Relaxed crystal structures

HgBr2 (P-3m1), relaxed in r2SCAN+rVV10:
{"group": "P-3m1", "cell": {"a": 4.035, "c": 6.243}, "sites": [["Hg", "1a", 0, 0, 0], ["Br", "2d", "1/3", "2/3", 0.2552]]}

HgI2 (P-3m1), relaxed in r2SCAN+rVV10:
{"group": "P-3m1", "cell": {"a": 4.278, "c": 6.847}, "sites": [["Hg", "1a", 0, 0, 0], ["I", "2d", "1/3", "2/3", 0.2548]]}

SiI2 (P-3m1), relaxed in r2SCAN+rVV10:
{"group": "P-3m1", "cell": {"a": 4.157, "c": 6.83}, "sites": [["Si", "1a", 0, 0, 0], ["I", "2d", "1/3", "2/3", 0.2501]]}

Cs2O (P-3m1), relaxed in r2SCAN+rVV10:
{"group": "P-3m1", "cell": {"a": 4.107, "c": 6.664}, "sites": [["O", "1a", 0, 0, 0], ["Cs", "2d", "1/3", "2/3", 0.2294]]}
